Relaxed surfaces of Cu2BeSiTe4 (I-4)

Miller indices refer to the conventional cell with roughly a = 5.8 Å, c = 11.6 Å. A slab's termination, or an adsorbate's site, needn't be the most stable one. Unless it was free, the lattice is the bulk crystal's, which may come from another functional.

A (102) slab (8 Be, 16 Cu, 8 Si and 32 Te atoms), relaxed in r2SCAN+rVV10 with the first 30 atoms held:
64
Lattice="5.8715 0 0 0 16.4282 0 0 0 28.7632" pbc="T T F"
Cu 0 3.927 11.299
Cu 0 8.034 11.299
Te 4.442 10.156 11.304
Be 0 12.141 11.299
Te 4.449 14.132 11.289
Si 0 16.248 11.299
Te 4.366 1.877 11.368
Te 1.514 3.819 13.342
Te 1.422 12.087 13.289
Be 2.936 1.829 13.352
Si 2.936 5.936 13.352
Te 1.43 7.992 13.421
Cu 2.936 10.043 13.352
Cu 2.936 14.15 13.352
Te 1.506 16.272 13.357
Te 4.358 1.775 15.342
Cu 0 3.837 15.405
Te 4.442 5.959 15.41
Be 0 7.944 15.405
Te 4.449 9.935 15.395
Si 0 12.051 15.405
Cu 0 16.158 15.405
Te 4.366 14.108 15.474
Te 1.422 7.89 17.395
Te 1.514 16.05 17.448
Si 2.936 1.739 17.458
Cu 2.936 5.846 17.458
Cu 2.936 9.953 17.458
Te 1.506 12.075 17.463
Be 2.936 14.06 17.458
Te 4.483 1.708 6.798
Te 4.373 14.339 6.902
Te 4.136 10.112 7.014
Te 4.189 5.879 7.242
Cu 5.381 12.199 7.724
Be 5.497 16.172 7.728
Cu 5.351 8.048 7.762
Si 5.038 3.693 8.213
Cu 3.231 2.104 9.048
Cu 3.09 14.248 9.106
Te 1.48 3.983 9.224
Be 2.845 6.108 9.228
Si 2.95 10.154 9.203
Te 1.514 16.336 9.212
Te 1.473 8.051 9.256
Te 1.456 12.236 9.318
Te 4.319 5.979 11.215
Te 1.417 3.782 17.527
Te 4.473 1.685 19.515
Te 4.466 5.709 19.501
Si 5.828 7.858 19.503
Te 4.468 10.057 19.514
Te 4.151 14.036 19.517
Be 0.115 3.707 19.631
Cu 0.196 12.272 19.715
Cu 0.216 15.897 19.668
Si 1.824 14.01 20.649
Be 2.554 9.956 20.902
Cu 2.425 1.508 20.974
Cu 2.458 5.71 20.989
Te 1.414 7.954 21.562
Te 1.279 3.64 21.686
Te 1.474 11.828 21.924
Te 1.222 15.991 22.03
